Relaxed structures: amorphous Sn37Al25In21W17 oxide

A learned potential made each cell by melting and quenching, and DFT then relaxed it at 0 K.

A cell of the glass, with its volume free (Al9In7O68Sn13W6), relaxed in r2SCAN+rVV10:
103
Lattice="10.8447 0 0 0 10.8447 0 0 0 10.8447" pbc="T T T"
O 9.066 4.017 0.008
Al 5.828 0.594 0.22
O 3.157 2.421 0.481
O 9.606 6.75 0.56
O 2.869 5.002 0.681
O 10.352 9.736 0.711
O 5.841 2.241 0.928
W 4.505 3.484 0.881
O 5.784 9.837 0.939
O 9.104 1.411 1.091
Al 1.311 9.575 1.172
O 0.295 3.904 1.336
Sn 3.552 6.744 1.422
O 7.165 7.55 1.533
O 1.944 7.842 1.459
O 5.261 5.475 1.597
Sn 9.571 5.072 1.717
O 2.196 0.063 1.92
In 9.286 8.302 2.054
In 1.977 4.026 2.508
O 7.907 10.343 2.483
O 4.011 3.46 2.659
O 7.714 5.091 2.659
O 4.797 7.743 2.726
W 8.816 1.13 2.842
O 0.452 8.953 2.787
W 6.299 6.255 2.941
O 10.409 6.381 2.93
Al 1.115 7.25 3.041
Sn 6.003 9.469 2.98
O 4.781 0.306 3.233
O 2.401 5.954 3.241
O 9.492 3.04 3.356
Sn 2.72 0.778 3.61
O 7.262 1.734 3.632
O 10.195 0.404 3.706
O 1.411 2.382 3.662
O 6.921 7.765 3.863
O 9.15 8.658 4.187
O 5.523 5.577 4.422
Al 0 2.808 4.749
Sn 0.097 9.398 4.7
In 8.046 3.78 4.826
O 1.173 7.612 4.837
Sn 5.727 1.222 4.925
O 6.42 10.105 4.937
O 1.937 10.306 5.001
O 8.433 5.855 5.115
Al 8.14 7.624 5.226
O 3.724 1.391 5.284
O 6.129 3.211 5.323
O 0.124 4.542 5.281
O 3.045 3.984 5.429
In 1.985 5.801 5.576
O 9.287 2.158 5.653
O 0.875 2.065 6.205
Sn 4.858 4.576 6.191
O 6.651 7.894 6.285
O 10.417 10.231 6.439
Sn 9.858 5.714 6.586
O 9.35 7.744 6.582
O 4.344 9.562 6.557
Al 2.665 10.058 6.625
Sn 2.755 2.421 6.825
O 6.195 0.681 6.866
W 6.171 9.479 6.936
O 8.428 4.252 7.069
Sn 10.166 1.317 7.216
O 3.524 5.685 7.319
O 0.815 6.141 7.293
O 4.614 2.984 7.445
O 6.189 5.488 7.451
O 2.055 8.757 7.622
O 7.875 9.743 7.58
O 2.547 0.595 7.728
Al 9.577 9.211 7.666
Al 1.089 7.495 8.36
W 7.496 4.971 8.539
In 5.908 1.81 8.554
O 9.986 2.786 8.595
O 9.264 5.833 8.614
O 2.259 3.109 8.666
O 9.952 10.835 8.712
O 5.572 8.972 8.754
O 10.402 8.165 8.901
O 7.066 3.399 9.222
Sn 2.866 4.983 9.231
In 3.481 8.712 9.292
O 2.304 6.911 9.487
O 0.784 4.813 9.743
O 7.299 6.458 9.749
O 4.615 0.737 9.795
Al 9.134 7.214 9.798
In 2.477 1.037 9.851
O 7.256 0.639 10.017
O 4.658 4.276 10.01
W 10.685 3.382 10.189
O 8.251 8.828 10.166
O 2.156 9.876 10.389
Sn 9.049 10.74 10.465
O 0.611 1.792 10.579
Sn 6.398 8.18 10.587
O 4.541 7.506 10.683

A cell of the glass, with its volume free (Al8In8O68Sn13W6), relaxed in r2SCAN+rVV10:
103
Lattice="11.1348 0 0 0 11.1348 0 0 0 11.1348" pbc="T T T"
In 6.787 6.179 0.155
Sn 9.66 4.885 0.275
O 11.043 0.634 0.363
O 5.047 5.01 0.428
O 2.48 7.05 0.679
O 4.96 8.362 0.742
In 7.549 2.455 0.822
W 4.481 0.791 0.946
O 9.896 2.923 0.909
O 7.798 4.513 0.916
O 0.25 5.365 0.975
O 5.532 2.433 1.308
O 1.169 9.356 1.594
Al 4.718 3.964 1.831
Sn 0.748 7.099 1.765
O 7.248 7.32 1.839
O 5.871 11.114 1.837
O 3.053 0.567 1.93
Sn 10.4 1.397 2.136
Sn 3.663 7.776 2.132
O 3.081 3.73 2.152
O 8.371 1.316 2.515
O 10.201 7.534 2.634
O 1.043 1.715 3.035
O 5.713 4.256 3.249
O 2.205 6.834 3.207
O 3.381 9.428 3.168
Sn 1.635 10.653 3.245
O 10.624 10.841 3.236
O 8.135 9.42 3.284
Al 2.183 3.093 3.444
O 5.098 7.179 3.411
W 6.801 7.927 3.432
Sn 7.08 0.077 3.546
O 5.765 1.592 4.012
Sn 10.099 8.987 3.97
O 0.897 4.206 4.086
O 5.857 9.566 4.149
O 0.94 9.113 4.427
O 7.675 6.981 4.606
O 2.862 0.222 4.674
W 6.011 3.262 4.743
Al 4.105 9.986 4.725
O 3.401 2.946 4.789
O 7.728 3.171 4.851
In 2.139 7.473 5.214
O 7.781 0.051 5.488
O 10.406 2.604 5.559
W 0.156 4.189 5.738
O 5.792 4.941 5.755
O 9.805 8.429 5.788
O 0.678 6.165 5.874
O 3.382 8.921 5.935
O 4.94 11.055 5.929
Sn 3.621 1.52 6.124
In 8.949 1.458 6.48
O 3.705 6.388 6.476
O 5.445 2.501 6.561
O 6.075 7.89 6.643
O 9.926 4.979 6.78
In 8.314 7.55 6.809
O 1.386 3.669 6.882
Sn 6.365 10.181 6.921
W 5.382 6.173 6.996
O 2.7 0.469 7.505
O 8.024 3.021 7.523
Al 0.168 6.718 7.492
O 7.469 5.838 7.625
O 7.935 9.397 7.849
O 1.462 7.88 7.949
In 2.829 9.49 7.885
Al 6.487 2.359 8.033
Al 8.657 4.592 7.975
O 6.879 0.648 8.091
O 9.754 0.707 8.279
O 9.848 7.289 8.272
O 3.314 3.031 8.377
O 4.996 9.728 8.399
O 5.075 5.401 8.577
Al 1.75 4.039 8.671
O 0.773 5.563 8.711
Sn 8.298 10.795 9.304
In 2.415 1.274 9.396
O 0.903 2.69 9.457
O 9.403 4.126 9.548
O 3.55 8.173 9.534
O 6.155 3.005 9.603
O 1.696 10.45 9.6
O 6.25 7.463 9.74
Sn 2.049 6.861 9.783
In 10.167 2.087 9.909
Sn 4.433 3.904 9.889
O 2.745 4.969 9.916
Al 9.789 7.788 9.915
W 5.307 8.941 10.131
O 9.655 9.537 10.221
O 6.787 9.968 10.39
O 8.358 1.217 10.557
O 0.328 7.818 10.634
O 3.711 2.103 10.846
O 8.849 6.652 10.815
O 4.293 10.688 10.794
Sn 0.416 9.922 10.97

A cell of the glass, with its volume free (Al9In7O68Sn13W6), relaxed in r2SCAN+rVV10:
103
Lattice="10.8574 0 0 0 10.8574 0 0 0 10.8574" pbc="T T T"
O 3.64 7.142 0.123
Sn 1.616 1.439 0.277
Al 3.204 9.084 0.298
Sn 3.912 3.565 0.377
O 9.287 7.721 0.426
O 1.522 8.357 0.412
O 5.994 3.334 0.666
O 6.188 5.967 0.967
O 2.573 10.676 0.973
O 10.788 0.593 1.077
O 8.75 4.855 1.097
In 10.666 9.295 1.114
W 8.019 6.547 1.2
O 4.31 1.729 1.411
O 1.783 3.151 1.358
Al 6.186 1.802 1.575
O 8.097 2.134 1.57
O 1.005 6.049 1.567
O 6.747 8.083 1.719
O 8.83 10.144 1.843
O 3.978 4.928 1.911
Sn 4.786 7.095 2.025
Al 9.331 0.978 2.088
O 3.811 8.825 2.065
Al 8.869 3.549 2.262
O 5.93 0.16 2.446
Sn 3.783 0.128 2.628
O 10.273 2.498 2.905
O 8.62 6.687 2.87
Sn 7.231 9.614 2.901
O 0.134 8.318 2.999
O 5.905 2.649 3.205
Al 0.837 6.674 3.305
Sn 1.358 3.343 3.373
O 2.453 1.644 3.474
Sn 4.827 4.26 3.639
O 0.186 5.019 3.722
O 8.205 3.978 3.824
O 5.263 6.229 3.778
O 8.512 0.992 3.857
O 2.366 6.853 4.092
O 5.789 8.753 4.122
O 2.984 4.166 4.43
O 3.298 10.334 4.443
O 0.144 0.062 4.452
O 8.314 9.206 4.537
Al 10.049 1.623 4.623
Sn 7.191 2.425 4.746
In 9.206 5.553 4.769
Sn 10.296 9.071 4.764
Sn 2.05 0.791 5.3
O 0.679 2.423 5.265
O 7.377 6.397 5.276
O 10.575 7.162 5.307
O 5.85 3.881 5.419
W 6.022 7.523 5.415
O 6.281 0.798 5.538
Sn 2.741 5.83 5.719
O 8.915 2.234 5.954
O 4.36 7.13 6.129
In 7.776 10.296 6.353
O 3.228 1.819 6.661
O 6.655 8.54 6.714
O 9.747 9.712 6.683
O 9.316 4.932 6.83
O 1.26 4.992 6.756
O 4.118 9.921 6.821
O 1.284 10.535 6.943
Al 5.473 4.269 7.129
O 3.79 4.714 7.091
O 2.063 7.559 7.101
Sn 4.992 0.962 7.153
In 0.112 6.571 7.386
Sn 9.745 3.082 7.602
O 5.952 2.668 7.725
O 6.486 5.553 7.739
W 3.475 8.561 7.768
O 6.727 0.077 7.993
In 2.398 3.485 8.074
O 9.117 7.129 8.051
O 9.583 1.029 8.178
Al 8.174 5.596 8.223
W 10.815 10.584 8.232
O 4.869 7.814 8.582
O 0.489 3.094 8.653
O 8.41 3.872 8.92
O 4.622 0.443 9.064
O 2.771 9.21 9.254
O 10.21 9.232 9.325
O 1.006 0.461 9.471
O 4.892 4.32 9.508
O 0.543 6.542 9.532
Al 8.79 8.033 9.532
In 6.69 3.005 9.664
In 5.559 6.236 9.702
O 7.482 9.202 9.685
W 6.112 10.42 9.777
O 2.912 2.394 9.891
O 7.696 6.48 9.907
O 2.512 4.942 10.27
O 6.735 0.952 10.743
O 4.971 9.475 10.782
W 1.731 6.459 10.851

A cell of the glass, with its volume free (Al9In7O68Sn13W6), relaxed in r2SCAN+rVV10:
103
Lattice="11.1399 0 0 0 11.1399 0 0 0 11.1399" pbc="T T T"
O 5.873 3.052 0.009
O 10.73 2.74 0.054
O 4.827 5.843 0.293
Sn 9.844 8.641 0.256
O 4.91 8.661 0.325
Sn 6.616 7.496 0.4
Sn 2 10.689 0.426
O 10.65 6.843 0.57
Sn 3.209 7.128 0.783
O 0.086 10.072 0.769
O 8.576 1.318 0.859
O 3.816 0.429 0.953
Al 6.846 1.859 0.956
Al 5.059 4.251 1.052
O 1.846 5.682 1.073
O 3.692 3.182 1.283
O 7.845 6.314 1.263
O 2.239 8.781 1.41
W 9.624 2.665 1.469
Sn 5.417 10.385 1.515
O 7.792 3.275 1.832
O 9.81 4.591 1.839
W 0.266 5.758 1.966
O 6.93 9.144 1.983
Al 4.071 1.752 2.218
O 9.605 9.019 2.286
O 5.836 1.233 2.405
O 1.588 11.058 2.525
O 5.718 4.641 2.643
O 3.965 7.046 2.647
Sn 0.515 9.285 2.697
Sn 7.739 5.089 2.767
O 10.371 1.936 2.881
O 0.248 7.16 3.05
O 4.334 9.996 3.12
O 0.845 4.537 3.192
Al 3.633 8.518 3.622
Sn 8.11 9.365 3.642
O 3.237 1.874 3.702
O 6.742 6.782 3.88
O 8.519 0.24 4.004
Al 2.131 0.599 4.045
Sn 4.915 5.878 4.071
O 1.949 8.685 4.105
O 8.69 5.135 4.477
O 11.047 10.231 4.489
O 7.443 2.88 4.691
In 1.825 3.488 4.66
Sn 10.2 0.99 4.829
O 0.927 1.622 4.83
O 3.673 4.463 4.755
O 6.531 9.921 4.844
In 6.671 0.953 4.886
O 9.006 8.188 4.936
O 4.278 7.581 5.038
Sn 7.865 6.733 5.611
O 2.568 10.92 5.576
O 9.966 2.839 5.72
O 5.895 5.025 5.727
O 5.108 2.119 5.837
Sn 1.239 9.422 5.821
W 8.394 3.645 6.073
O 1.046 4.49 6.322
W 4.636 3.826 6.511
Al 6.224 9.591 6.587
O 9.712 0.273 6.69
Al 3.851 7.935 6.674
In 3.899 0.691 6.933
O 3.009 2.764 6.94
O 8.473 5.344 6.929
O 6.852 7.921 6.919
O 2.134 8.022 6.936
O 4.437 9.643 6.904
O 6.511 0.181 6.988
O 3.432 5.206 7.219
O 7.787 2.707 7.397
O 0.241 9.606 7.456
W 1.757 4.47 7.969
O 8.655 9.166 8.021
O 5.462 3.91 8.091
O 4.572 7.359 8.095
W 9.853 10.531 8.266
O 1.016 5.945 8.612
O 0.78 3.11 8.692
Al 7.361 8.174 8.76
O 4.621 0.982 8.922
In 1.22 8.1 8.917
O 6.182 9.545 8.907
Sn 6.568 0.381 9.049
O 8.513 0.383 9.193
In 4.693 5.649 9.2
O 10.986 0.453 9.267
In 4.233 8.986 9.36
O 3.144 4.143 9.5
O 6.564 6.8 9.63
O 10.588 8.918 9.584
O 2.436 9.902 9.726
Al 0.47 1.923 9.9
O 2.911 7.271 9.997
In 3.798 2.339 10.359
O 8.039 8.577 10.582
O 1.923 1.399 10.702
O 6.33 0.361 11.117

A cell of the glass, with its volume free (Al9In7O66Sn12W6), relaxed in r2SCAN+rVV10:
100
Lattice="10.8088 0 0 0 10.8088 0 0 0 10.8088" pbc="T T T"
O 9.144 7.989 0.019
Sn 1.384 0.093 0.242
Sn 4.77 9.669 0.161
O 10.611 5.71 0.306
O 4.544 4.418 0.509
Al 7.496 8.044 0.724
O 7.716 9.931 0.835
O 2.898 1.241 0.898
In 9.26 3.956 0.9
W 9.06 0.307 0.95
O 8.411 1.955 1.005
O 0.225 1.482 1.148
O 2.006 3.737 1.249
O 5.787 8.295 1.207
O 7.398 4.655 1.477
O 2.766 6.064 1.526
O 0.417 8.425 2.097
O 4.738 10.505 2.085
Al 0.95 2.682 2.215
O 8.205 7.338 2.23
W 3.733 4.666 2.301
O 4.274 2.859 2.56
O 9.455 10.73 2.645
O 10.32 3.598 2.689
O 1.943 10.341 2.665
Sn 3.45 0.981 2.863
O 5.088 5.588 2.879
O 3.443 8.086 2.931
In 5.517 8.884 3.199
Sn 9.816 7.607 3.33
W 1.836 8.619 3.334
In 7.176 5.612 3.378
O 1.848 2.058 3.638
O 0.963 6.856 3.82
O 2.756 4.478 4.055
O 6.764 10.332 4.123
Al 9.596 3.426 4.314
O 7.888 3.761 4.26
O 6.475 7.506 4.254
O 8.941 6.291 4.533
In 8.786 10.652 4.642
O 10.101 9.013 4.746
O 3.976 1.009 4.843
O 9.731 1.756 5.003
O 6.386 1.743 5.115
O 2.093 8.934 5.149
Sn 2.976 2.751 5.338
O 10.651 4.412 5.349
Sn 1.471 5.594 5.337
O 4.658 9.432 5.405
O 6.13 5.311 5.481
W 5.773 0.14 5.704
Al 6.349 6.978 5.867
Sn 6.694 3.507 5.997
O 3.121 6.506 6.013
Al 3.548 8.253 6.307
O 4.584 3.407 6.379
O 7.572 10.274 6.412
Al 10.634 1.48 6.465
Sn 9.301 5.991 6.502
O 0.313 6.808 6.523
O 1.6 1.7 6.571
In 0.546 8.892 6.679
O 2.09 4.109 6.806
O 8.401 4.32 6.91
O 7.695 7.166 7.016
O 5.112 7.543 7.004
O 10.207 10.66 6.95
O 5.527 0.508 7.442
In 3.936 5.124 7.539
O 7.26 2.377 7.632
O 2.471 8.671 7.694
O 10.322 2.552 7.828
Sn 8.58 10.008 8.183
Al 8.708 3.208 8.269
W 1.569 2.71 8.362
O 9.997 8.534 8.376
O 5.738 5.351 8.602
O 9.672 5.937 8.581
Sn 6.237 7.351 8.699
Al 6.465 1.326 8.919
O 3.278 3.025 8.87
O 2.908 6.073 9.239
O 7.15 9.031 9.165
O 8.163 0.752 9.331
O 1.455 1.161 9.259
Al 2.8 7.996 9.32
O 0.87 3.968 9.445
O 4.567 8.196 9.567
O 8.425 3.976 9.812
W 10.224 7.161 9.75
O 6.053 2.797 9.889
O 5.22 0.511 10.046
O 1.153 7.602 9.985
Sn 6.505 4.666 10.445
O 7.032 6.637 10.423
O 2.727 9.474 10.599
O 10.331 10.309 10.606
In 4.254 2.37 10.713
Sn 1.778 5.302 10.744

A cell of the glass, with its volume free (Al8In8O65Sn13W5), relaxed in r2SCAN+rVV10:
99
Lattice="10.8045 0 0 0 10.8045 0 0 0 10.8045" pbc="T T T"
Al 7.352 6.128 0.043
Al 10.02 0.008 0.108
Al 3.635 6.382 0.083
O 9.35 9.184 0.1
Sn 10.775 7.796 0.24
O 7.075 7.946 0.25
W 8.172 2.696 0.439
Sn 4.4 1.317 0.462
O 9.873 3.333 0.46
O 1.321 6.277 0.469
O 5.511 6.016 0.617
O 7.51 4.484 0.754
O 1.182 9.266 0.851
O 6.535 2.182 1.241
Sn 5.44 3.978 1.333
O 5.558 9.266 1.462
O 3.323 10.696 1.469
O 3.491 5.369 1.637
O 10.428 0.474 1.76
O 4.117 2.589 2.014
Al 7.139 8.697 2.043
Sn 1.843 6.174 2.502
In 1.451 10.64 2.488
O 8.671 2.069 2.586
O 8.02 7.213 2.569
O 3.326 7.732 2.584
O 8.118 10.102 2.606
In 5.056 6.564 2.71
O 10.75 7.319 2.743
O 0.892 4.486 2.836
Sn 4.236 9.55 2.93
O 6.165 4.796 3.032
W 9.208 0.547 3.291
O 2.154 1.721 3.48
O 5.013 0.534 3.569
O 5.972 8.384 3.606
O 9.302 5.165 3.909
W 9.306 6.964 3.874
W 3.809 1.818 4.089
O 2.583 9.785 4.089
O 0.01 10.771 4.141
O 2.105 6.069 4.503
O 4.411 3.431 4.642
O 10.225 2.757 4.749
Sn 0.45 4.689 4.742
O 8.977 8.553 4.737
O 4.925 6.292 4.83
Sn 6.065 4.556 5.021
O 8.545 0.678 5.137
O 7.352 2.975 5.248
Al 6.152 7.797 5.291
O 7.35 6.396 5.379
O 10.442 6.524 5.578
O 3.534 1.067 5.714
Sn 3.258 6.986 5.822
In 1.494 10.261 5.827
W 8.994 2.675 6.007
O 4.64 8.385 6.117
O 1.371 3.777 6.173
O 6.811 9.15 6.282
Sn 8.663 9.806 6.334
O 1.857 8.186 6.491
O 9.152 4.258 6.826
O 10.552 9.515 6.778
O 6.171 4.484 7.025
O 3.574 5.639 7.189
O 1.569 0.972 7.308
O 9.642 1.708 7.432
In 7.854 5.793 7.381
Sn 0.171 7.553 7.38
Al 5.249 9.524 7.405
O 5.552 0.579 7.517
Sn 3.568 1.128 7.811
O 8.939 7.519 7.776
O 3.724 3.131 7.861
Sn 2.095 4.427 7.875
O 3.503 9.889 8
O 8.342 10.386 8.249
O 0.6 5.761 8.311
Al 0.365 1.596 8.428
Sn 5.029 4.537 8.673
O 6.002 8.745 8.824
In 6.976 0.923 8.997
O 0.878 3.222 9.02
O 6.752 5.739 9.176
O 0.708 8.307 9.208
In 8.081 8.62 9.309
O 7.658 2.853 9.475
O 3.368 5.232 9.604
O 0.345 0.417 9.698
O 3.054 1.009 9.813
In 2.253 9.72 9.798
In 0.013 4.81 10.183
O 5.614 0.023 10.328
O 5.02 3.216 10.276
O 3.802 8.106 10.459
Al 5.394 8.952 10.5
O 9.305 6.357 10.572
O 8.497 0.89 10.769
